Relaxed structures from a DFT study of interstitial H near the interface of Si3N4 on Si(001)

They can include metastable forms and reference structures, such as a clean host or a free molecule. Learned potentials proposed many of the starting structures, and made any amorphous part.

A periodic cell (H37N144Si326, charge +1), relaxed in HSE06:
507
Lattice="11.5491 11.5491 0 -11.5491 11.5491 0 0.5542 0.4135 28.1478" pbc="T T T"
Si -4.994 8.941 0.027
Si 6.557 8.94 0.027
N -4.679 15.079 0.039
N 6.87 15.078 0.038
N -0.133 5.005 0.115
N -5.001 10.628 0.122
N 6.548 10.628 0.121
N -0.133 16.555 0.116
H 0.086 5.983 0.25
H 0.086 17.534 0.251
N -7.505 15.493 0.471
N 4.044 15.492 0.47
N -7.396 11.768 0.574
N 4.152 11.766 0.574
Si -1.841 12.002 0.801
Si 9.708 12 0.801
Si -1.624 4.546 0.98
Si -1.835 8.472 0.962
Si -1.623 16.098 0.981
Si -1.834 20.021 0.963
Si 2.49 3.46 1.144
Si 2.49 15.01 1.145
Si -9.003 11.516 1.236
Si 2.546 11.517 1.236
Si -5.904 15.35 1.214
Si 5.644 15.348 1.214
Si 2.82 7.719 1.347
Si 2.816 19.268 1.347
Si -5.909 11.406 1.409
Si 5.64 11.404 1.409
Si -6.339 7.831 1.552
Si 5.214 7.83 1.554
Si -1.586 2.363 2.217
Si -1.586 13.913 2.218
Si 2.127 5.655 2.346
Si 2.125 17.204 2.348
Si -1.778 6.387 2.369
Si -1.776 17.937 2.372
Si -5.664 5.806 2.508
Si -1.92 10.204 2.483
Si 9.631 10.203 2.485
Si -5.659 17.355 2.511
Si -9.386 9.637 2.582
Si 2.164 9.636 2.581
Si -5.561 13.462 2.573
Si 5.987 13.458 2.571
Si -9.28 13.352 2.704
Si 2.269 13.352 2.704
Si -5.837 9.675 2.931
Si 5.717 9.675 2.933
Si 0.183 6.051 3.695
Si -3.519 13.712 3.72
Si 8.029 13.701 3.716
Si 0.183 17.602 3.7
Si 0.201 2.146 3.784
Si -3.675 6.049 3.766
Si 0.097 9.883 3.764
Si 0.201 13.698 3.785
Si -3.672 17.6 3.772
Si 0.098 21.431 3.769
Si 3.968 5.768 3.884
Si -3.729 9.85 3.95
Si 3.966 17.318 3.885
Si 7.825 9.847 3.955
Si -7.404 13.477 4.055
Si 4.146 13.476 4.055
Si -7.711 9.735 4.223
Si 3.841 9.735 4.221
Si -3.636 4.07 5.101
Si 0.178 4.107 5.105
Si 0.163 7.924 5.132
Si -3.623 15.627 5.116
Si 0.178 15.657 5.109
Si 0.165 19.474 5.141
Si 0.162 0.224 5.193
Si -3.706 7.886 5.233
Si 7.853 7.885 5.242
Si -3.666 11.822 5.218
Si 0.163 11.773 5.19
Si 7.893 11.818 5.226
Si 3.954 7.697 5.311
Si -7.503 15.475 5.299
Si 4.041 15.474 5.298
Si 3.946 19.247 5.314
Si -7.548 11.672 5.495
Si 4.007 11.67 5.494
Si -1.738 4.036 6.492
Si -1.747 7.857 6.537
Si -1.725 15.608 6.515
Si 2.061 4.029 6.558
Si -5.625 7.838 6.595
Si 2.02 7.847 6.597
Si 5.929 7.838 6.598
Si -1.75 11.741 6.585
Si 9.808 11.726 6.6
Si -5.532 15.58 6.559
Si 2.058 15.582 6.56
Si 6.013 15.577 6.554
Si -1.741 19.407 6.553
Si 2.019 19.397 6.61
Si -5.542 11.737 6.683
Si 6.012 11.735 6.685
Si -9.541 11.754 6.687
Si 2.013 11.758 6.684
Si -1.741 2.148 7.917
Si -1.784 5.93 7.894
Si 2.056 5.939 7.946
Si -1.775 9.776 7.923
Si -1.743 13.701 7.917
Si -1.74 17.497 7.936
Si 2.038 2.155 7.986
Si -5.597 5.929 7.952
Si 5.967 5.932 7.957
Si -9.486 9.769 7.971
Si -5.59 9.757 7.967
Si 2.081 9.764 7.958
Si 5.976 9.755 7.971
Si 9.806 9.767 7.951
Si -5.575 13.697 7.979
Si 2.037 13.706 7.986
Si 5.975 13.697 7.978
Si 2.047 17.482 7.957
Si 0.137 2.15 9.348
Si -3.683 5.941 9.306
Si 0.125 5.869 9.267
Si 4.005 5.941 9.285
Si -3.681 9.747 9.334
Si 7.886 9.74 9.341
Si -7.538 9.775 9.303
Si 0.156 9.81 9.296
Si 4.023 9.789 9.303
Si -7.542 13.701 9.293
Si -3.644 13.704 9.315
Si 0.135 13.708 9.345
Si 4.007 13.71 9.292
Si 7.905 13.699 9.314
Si -3.664 17.496 9.313
Si 0.158 17.484 9.336
Si 3.998 17.507 9.283
Si 0.165 21.296 9.351
Si -0.144 7.821 10.518
Si -7.536 11.733 10.594
Si -3.668 11.738 10.6
Si 0.158 11.742 10.637
Si 4.026 11.743 10.594
Si 7.893 11.734 10.602
Si 11.715 11.725 10.627
Si -3.678 4.064 10.713
Si 4.006 4.063 10.686
Si -3.735 7.821 10.723
Si 4.088 7.846 10.674
Si -3.668 15.616 10.717
Si 0.164 15.615 10.743
Si 3.995 15.623 10.681
Si -3.657 19.368 10.738
Si 0.177 19.369 10.746
Si 3.996 19.397 10.695
Si 0.159 4.058 10.752
H 1.093 7.556 11.515
Si -5.605 11.772 11.922
Si 2.111 11.766 11.946
Si 5.955 11.776 11.924
Si -1.763 11.681 11.965
Si 9.798 11.671 11.966
Si -9.447 11.755 11.956
Si -5.629 15.632 12.049
Si 5.909 15.635 12.044
Si -1.763 4.066 12.089
Si 2.119 4.079 12.095
Si -5.663 7.83 12.105
Si -1.845 7.786 12.13
Si 5.958 7.828 12.118
Si -1.752 15.624 12.092
Si 2.109 15.631 12.095
Si -1.744 19.334 12.113
Si 2.111 19.381 12.123
Si 2.433 7.838 12.345
Si -5.575 9.872 13.277
Si 5.991 9.877 13.281
Si -1.743 13.614 13.269
Si 9.806 13.605 13.269
Si -5.666 13.673 13.316
Si 5.883 13.677 13.316
Si 2.074 21.407 13.331
Si 2.146 2.102 13.356
Si -1.759 9.773 13.355
Si 9.8 9.76 13.357
Si 2.082 9.912 13.377
Si 2.146 13.656 13.355
Si -1.746 5.904 13.594
Si 5.899 5.904 13.574
Si -1.74 17.468 13.597
Si 2.141 17.48 13.602
Si 5.88 17.46 13.562
Si 2.191 5.869 13.68
Si -3.694 13.571 14.53
Si 7.855 13.572 14.53
Si 0.178 2.025 14.592
Si -7.503 10.022 14.572
Si 4.074 10.03 14.595
Si 0.178 13.574 14.592
Si -3.691 9.739 14.682
Si 7.873 9.741 14.686
Si 0.146 9.772 14.725
Si 0.161 21.329 14.715
Si -7.521 13.743 14.794
Si 4.027 13.742 14.792
Si -3.738 5.845 14.924
Si -3.721 17.393 14.932
Si 0.214 5.93 14.998
Si 0.216 17.473 14.989
Si 4.025 17.472 15.116
Si 4.073 5.901 15.168
Si -3.698 11.723 15.925
Si 7.854 11.726 15.926
Si -7.434 8.219 15.972
Si 4.126 8.217 15.986
Si 0.094 11.729 16.019
Si 11.645 11.728 16.019
Si 0.175 3.787 16.1
Si -3.775 7.867 16.149
Si -7.534 11.828 16.128
Si 4.022 11.838 16.142
Si -3.68 15.285 16.084
Si 0.174 15.338 16.099
Si 7.867 15.288 16.081
Si 7.78 7.869 16.154
Si 0.291 19.53 16.245
Si 0.29 7.979 16.258
Si -7.54 15.337 16.597
Si 3.998 15.354 16.577
H -1.929 9.807 17.116
H 9.623 9.811 17.119
Si -1.749 3.153 17.285
Si -1.807 8.318 17.311
Si -1.861 12.229 17.282
Si 9.691 12.232 17.282
Si -1.746 14.698 17.285
Si -1.799 19.872 17.309
Si 2.36 8.682 17.4
Si -5.517 11.7 17.389
Si 6.04 11.706 17.395
Si -9.556 11.789 17.397
Si 1.993 11.787 17.4
Si 2.355 20.231 17.395
Si -5.646 8.527 17.46
Si 5.915 8.531 17.472
Si 1.816 3.307 17.738
Si -5.368 14.753 17.657
Si 6.174 14.764 17.652
Si 1.815 14.856 17.733
N -5.463 10.129 18.166
N 6.094 10.134 18.174
N -9.437 10.248 18.251
N 2.113 10.246 18.253
N 1.631 1.642 18.474
N 2.775 7.431 18.543
N -5.258 13.094 18.46
N 6.289 13.103 18.459
N 1.63 13.188 18.473
N 2.772 18.982 18.541
N -5.901 7.375 18.733
N 5.652 7.377 18.74
H -5.17 6.675 18.81
H 6.387 6.682 18.825
N -1.736 3.995 18.87
N 1.344 4.523 18.94
H 0.045 7.192 18.88
H -4.733 10.09 18.885
H 6.826 10.097 18.891
N -1.735 15.538 18.87
N -4.89 15.878 18.945
N 6.657 15.883 18.944
N 1.343 16.069 18.939
H 0.041 18.744 18.881
N 4.025 5.095 19.43
Si 4.18 6.829 19.411
N -0.404 9.884 19.43
Si -1.605 11.15 19.397
Si 9.943 11.151 19.397
N 4.023 16.645 19.429
Si 4.176 18.38 19.407
N -0.405 21.435 19.43
Si 1.362 7.332 19.536
Si 1.36 18.884 19.533
Si -1.714 8.715 19.621
Si -1.714 20.264 19.619
Si -3.315 4.067 19.672
Si -3.313 15.612 19.672
Si -0.211 4.243 19.759
Si 1.255 10.149 19.79
Si -0.21 15.791 19.758
Si 1.256 21.699 19.787
Si 0.795 1.366 20.045
Si 0.796 12.913 20.045
N -2.78 10.075 20.122
N 8.769 10.075 20.122
N -0.862 12.415 20.215
N 10.687 12.417 20.214
Si -5.123 13.241 20.222
Si 6.425 13.246 20.221
Si -6.171 15.848 20.189
Si 5.377 15.852 20.189
Si 2.479 4.893 20.263
Si 2.478 16.444 20.261
H -1.481 13.19 20.42
H 10.067 13.193 20.416
N 1.644 8.729 20.543
N 1.642 20.28 20.542
N -3.715 14.173 20.616
N 7.834 14.177 20.615
N 0.515 2.923 20.655
N -6.434 14.254 20.703
N 5.114 14.257 20.704
N 0.516 14.471 20.655
N 1.749 6.331 20.813
N -9.941 11.536 20.799
N 1.609 11.535 20.8
N 1.747 17.881 20.81
H -7.537 10.248 20.884
H 4.013 10.252 20.884
N -2.238 7.763 20.988
H -5.405 8.673 21.044
H 6.143 8.672 21.047
N -2.239 19.312 20.987
N -3.145 5.051 21.083
N -3.145 16.598 21.083
N 4.158 7.167 21.181
N 4.156 18.718 21.179
N -0.591 5.061 21.267
N -0.591 16.608 21.266
Si 2.582 7.72 21.529
N -5.545 12.118 21.51
N 6.004 12.121 21.508
Si 2.581 19.27 21.527
H -5.02 5.791 21.6
Si -3.183 9.22 21.602
Si 8.367 9.22 21.601
H -5.016 17.334 21.602
Si -1.943 6.151 21.686
N -4.909 9.235 21.731
N 6.641 9.236 21.732
N -5.761 16.653 21.66
N 5.788 16.657 21.66
Si -1.942 17.7 21.685
N 3.102 4.375 21.808
N 3.1 15.926 21.808
N -7.545 10.405 21.891
N 4.004 10.406 21.892
Si -0.291 3.483 22.042
Si -0.291 15.032 22.042
Si -3.233 15.139 21.993
Si 8.316 15.141 21.993
Si 4.292 5.699 22.209
Si -8.885 11.478 22.229
Si 2.665 11.479 22.23
Si -6.654 13.344 22.16
Si 4.895 13.346 22.16
Si 4.29 17.252 22.208
Si -5.834 10.58 22.295
Si 5.717 10.583 22.294
N -1.755 2.769 22.374
N -8.368 13.127 22.36
N 3.181 13.128 22.359
N -1.754 14.316 22.375
H 0.055 8.747 22.489
H 0.054 20.289 22.48
Si 2.514 3.108 22.833
H -0.525 11.578 22.81
H 11.025 11.575 22.81
Si 2.514 14.659 22.832
N -0.235 7.955 23.049
N -0.235 19.503 23.048
N 2.415 8.08 23.114
N 2.414 19.628 23.113
N 0.832 3.047 23.214
N -2.568 9.542 23.23
N 8.982 9.542 23.229
N 0.832 14.596 23.215
N -2.261 6.42 23.417
N -2.262 17.969 23.416
N -3.537 15.356 23.702
N 8.012 15.357 23.702
Si -1.724 8.084 23.828
N -9.452 10.845 23.799
N 2.098 10.845 23.8
N -0.655 11.532 23.818
N 10.894 11.532 23.818
N -6.102 13.577 23.819
N 5.447 13.577 23.82
Si -1.724 19.633 23.826
N 4.227 5.942 23.914
Si 1.113 7.427 23.938
N -3.318 12.493 23.869
N 8.232 12.494 23.868
Si -2.429 13.96 23.901
Si 9.12 13.961 23.901
N 4.226 17.492 23.914
Si 1.113 18.975 23.937
N -5.483 10.819 24.005
N 6.067 10.82 24.005
N 1.373 5.787 24.104
N 1.372 17.336 24.105
Si -2.314 11.08 24.185
Si 9.235 11.08 24.185
H 4.429 19.476 24.249
H 4.429 7.927 24.25
Si 2.669 9.256 24.31
Si 2.668 20.804 24.309
N 3.088 3.522 24.375
Si -4.954 12.427 24.449
Si 6.596 12.428 24.449
N 3.088 15.072 24.374
Si -3.15 5.324 24.479
H 0.615 5.273 24.542
H 0.615 16.823 24.543
Si -3.149 16.872 24.478
Si 2.839 5.196 24.75
N -7.249 8.832 24.69
N 4.301 8.832 24.69
Si 2.839 16.745 24.75
Si 0.451 2.75 24.839
Si 0.804 11.546 24.773
Si 0.451 14.299 24.84
Si 0.804 23.094 24.773
N -4.502 6.288 24.893
N -4.502 17.837 24.893
Si 5.497 5.634 25.02
Si 5.497 17.184 25.019
N -1.256 2.524 25.065
N -1.256 14.072 25.066
Si -7.079 14.335 25.071
Si 4.47 14.336 25.071
N 1.406 8.444 25.32
Si -5.986 9.769 25.287
Si 5.564 9.769 25.287
N 1.405 19.993 25.319
N 1.301 1.487 25.534
N 1.302 13.037 25.534
N -1.448 19.95 25.549
N -1.448 8.402 25.55
N -6.314 15.684 25.791
N 5.235 15.684 25.791
N 0.408 4.086 25.907
N -2.741 10.832 25.859
N 8.808 10.832 25.858
N 0.407 15.635 25.908
N -2.427 4.888 26.013
N -2.427 16.436 26.013
N 0.344 10.721 26.145
N 0.344 22.269 26.145
N -4.97 12.55 26.192
N 6.579 12.55 26.192
Si -1.234 3.727 26.25
N -4.563 8.832 26.284
N 6.986 8.832 26.284
Si 0.113 9.046 26.254
N -7.618 13.269 26.315
N 3.931 13.27 26.316
Si -1.234 15.275 26.251
Si 0.114 20.594 26.253
Si -4.776 7.066 26.445
Si 6.773 7.066 26.445
Si -2.728 9.221 26.354
Si 8.823 9.221 26.353
N 2.82 5.332 26.491
N -6.789 10.569 26.529
N 4.76 10.569 26.528
N 2.82 16.881 26.491
N 5.197 6.512 26.566
N 5.197 18.061 26.567
Si -9.235 13.261 26.941
Si 2.314 13.262 26.942
H -7.514 10.033 26.982
H 4.036 10.033 26.982
Si -3.549 11.929 27.036
Si 8.001 11.929 27.036
Si -6.507 12.173 27.003
Si 5.043 12.173 27.002
Si 4.446 5.057 27.071
Si 4.445 16.606 27.071
Si 1.427 4.566 27.166
Si 1.427 16.116 27.166
H -1.293 3.245 27.633
H -1.294 14.795 27.633
Si -2.963 5.081 27.68
N -3.76 6.579 27.698
Si -2.962 16.631 27.679
N -3.759 18.129 27.697
Si 0.446 11.078 27.823
Si 0.447 22.625 27.823
N 2.073 3.176 27.942
N -2.521 12.866 27.91
N 9.029 12.866 27.91
N 2.073 14.726 27.942
N 0.048 9.257 28.021
N -9.516 11.884 28
N 2.033 11.884 28
N 0.048 20.805 28.021
H -3.163 7.311 28.07
H 2.993 8.317 28.066
N -2.71 8.994 28.062
N 8.84 8.994 28.061
H -3.788 14.525 28.13
H 7.761 14.524 28.129
H -3.163 18.861 28.069
H 2.988 19.864 28.067
